Relaxed point defects in LuTaO4 (P2/c)

Each is one defect in a periodic cell, named by the atoms that it adds and removes. Nearby atoms may have rearranged, and its site needn't be the most stable one. Unless it was free, the lattice is the bulk crystal's, which may come from another functional.

Zr in place of one Lu atom (Lu15O64Ta16Zr, charge -1), relaxed in r2SCAN:
96
Lattice="0 10.855 0 -10.1086 5.4275 -0.0053 -1.1069 5.4275 10.405" pbc="T T T"
O -1.226 3.128 0.001
O -1.368 8.489 0.022
O -8.789 7.715 0.058
O -3.827 4.993 0.523
O -8.91 10.408 0.471
O -3.794 10.476 0.466
O -8.988 15.853 0.539
Zr -0.376 1.274 1.191
Ta -2.641 3.676 1.267
Lu -0.176 6.647 1.299
Lu -5.177 6.654 1.304
Ta -7.723 9.221 1.306
Ta -2.688 9.198 1.294
Lu -5.147 12.127 1.313
Ta -7.765 14.661 1.292
O -6.55 4.987 2.104
O -1.499 4.981 2.098
O -6.511 10.413 2.093
O -1.512 10.465 2.066
O -6.679 7.762 2.582
O -1.617 7.828 2.634
O -3.999 8.48 2.572
O -6.682 13.219 2.588
O -3.965 13.865 2.593
O -9.039 13.958 2.626
O -1.479 2.434 2.737
O -8.986 8.588 2.652
O -9.299 16.816 3.014
O -4.148 5.866 3.122
O -9.196 11.322 3.081
O -4.122 11.268 3.116
Lu -0.436 4.177 3.893
Ta -8.031 7.068 3.862
Ta -2.938 7.062 3.907
Lu -5.474 9.59 3.905
Lu -0.439 9.619 3.892
Ta -8.002 12.505 3.892
Ta -2.926 12.499 3.894
Lu -5.484 15.023 3.886
O -6.842 5.864 4.687
O -1.765 5.864 4.723
O -6.804 11.301 4.686
O -1.754 11.281 4.7
O -9.315 7.757 5.196
O -4.26 7.769 5.186
O -6.969 8.501 5.177
O -1.894 8.476 5.231
O -9.304 13.182 5.214
O -4.248 13.181 5.188
O -6.947 13.922 5.208
O -1.902 13.902 5.24
O -9.472 10.403 5.702
O -4.427 10.374 5.72
O -9.465 15.817 5.674
O -4.425 15.817 5.688
Lu -5.734 6.669 6.525
Lu -0.715 6.68 6.542
Ta -8.274 9.197 6.485
Ta -3.229 9.166 6.535
Lu -5.752 12.089 6.499
Lu -0.694 12.112 6.5
Ta -8.276 14.616 6.498
Ta -3.228 14.629 6.506
O -2.018 4.957 7.29
O -7.081 10.396 7.285
O -2.042 10.419 7.29
O -7.087 15.82 7.301
O -7.256 7.755 7.784
O -4.563 8.466 7.786
O -7.25 13.191 7.804
O -2.189 13.205 7.825
O -9.601 13.915 7.8
O -4.554 13.909 7.784
O -9.602 19.339 7.778
O -2.202 7.789 7.865
O -9.726 11.276 8.308
O -4.693 11.296 8.301
O -9.73 16.727 8.279
O -4.686 16.696 8.316
Lu -6.009 9.609 9.123
Lu -0.967 9.622 9.058
Ta -8.569 12.498 9.127
Ta -3.514 12.503 9.104
Lu -6.024 15.04 9.098
Ta -8.554 17.939 9.107
Lu -11.063 20.417 9.091
Ta -3.537 7.051 9.252
O -2.148 5.843 9.821
O -7.363 11.312 9.92
O -2.304 11.311 9.883
O -7.346 16.759 9.917
O -5.013 7.94 10.275
O -4.851 13.257 10.375
O -7.546 13.953 10.379
O -9.914 18.633 10.395
O -7.602 19.418 10.358

Zr in place of one Lu atom (Lu15O64Ta16Zr, atomic moments summing to 0.8 μB), loosely relaxed in r2SCAN:
96
Lattice="0 10.855 0 -10.1086 5.4275 -0.0053 -1.1069 5.4275 10.405" pbc="T T T"
O -8.778 7.71 0.032
O -1.35 8.494 0.004
O -6.402 13.924 0.014
O -1.296 3.047 0.051
O -3.843 4.99 0.495
O -8.914 10.405 0.47
O -3.845 10.426 0.489
O -8.947 15.865 0.548
Ta -2.653 3.783 1.297
Zr -10.245 6.684 1.294
Lu -5.193 6.682 1.302
Lu -0.138 6.679 1.301
Ta -7.73 9.211 1.297
Ta -2.664 9.213 1.293
Lu -5.192 12.111 1.295
Ta -7.721 14.641 1.303
O -1.436 10.432 2.048
O -6.539 5.002 2.106
O -1.47 4.978 2.124
O -6.541 10.418 2.097
O -9.086 8.477 2.544
O -1.602 2.284 2.569
O -6.682 7.801 2.609
O -1.618 7.8 2.618
O -3.982 8.496 2.582
O -6.67 13.229 2.615
O -9.036 13.92 2.591
O -3.947 13.939 2.604
O -4.136 5.873 3.1
O -9.173 11.287 3.085
O -4.14 11.288 3.091
O -9.268 16.752 3.065
Ta -8.009 7.067 3.875
Ta -2.939 7.07 3.905
Lu -10.512 9.598 3.911
Lu -5.473 9.597 3.895
Lu -0.424 9.596 3.897
Ta -7.994 12.5 3.902
Ta -2.938 12.489 3.896
Lu -5.469 15.025 3.901
O -6.824 5.861 4.693
O -1.751 5.867 4.714
O -6.806 11.295 4.701
O -1.749 11.278 4.697
O -9.325 7.798 5.164
O -4.264 7.786 5.187
O -6.962 8.486 5.202
O -1.9 8.49 5.222
O -9.316 13.207 5.189
O -4.266 13.213 5.184
O -6.953 13.92 5.217
O -1.898 13.922 5.205
O -9.458 10.42 5.697
O -4.414 10.41 5.698
O -9.456 15.842 5.679
O -4.411 15.842 5.697
Lu -5.747 6.677 6.498
Ta -8.268 9.21 6.496
Ta -3.224 9.21 6.503
Lu -10.799 12.109 6.508
Lu -5.747 12.118 6.499
Lu -0.692 12.11 6.491
Ta -8.275 14.637 6.502
Ta -3.217 14.636 6.498
O -2.037 4.986 7.322
O -7.079 10.411 7.303
O -2.032 10.42 7.302
O -7.078 15.843 7.3
O -7.228 7.785 7.812
O -2.168 7.798 7.836
O -4.529 8.488 7.801
O -7.227 13.214 7.817
O -2.178 13.206 7.81
O -9.592 13.922 7.798
O -4.538 13.922 7.785
O -9.593 19.347 7.779
O -9.747 11.28 8.306
O -4.687 11.296 8.299
O -9.74 16.722 8.288
O -4.668 16.717 8.307
Ta -3.486 7.069 9.122
Lu -6.02 9.598 9.105
Lu -0.981 9.598 9.089
Ta -8.553 12.488 9.106
Ta -3.498 12.499 9.099
Lu -6.025 15.027 9.098
Ta -8.553 17.926 9.096
Lu -11.067 20.452 9.106
O -2.239 5.896 9.942
O -7.353 11.288 9.911
O -2.318 11.288 9.917
O -7.357 16.729 9.903
O -4.809 7.796 10.391
O -4.824 13.229 10.386
O -7.541 13.939 10.396
O -9.878 18.656 10.38
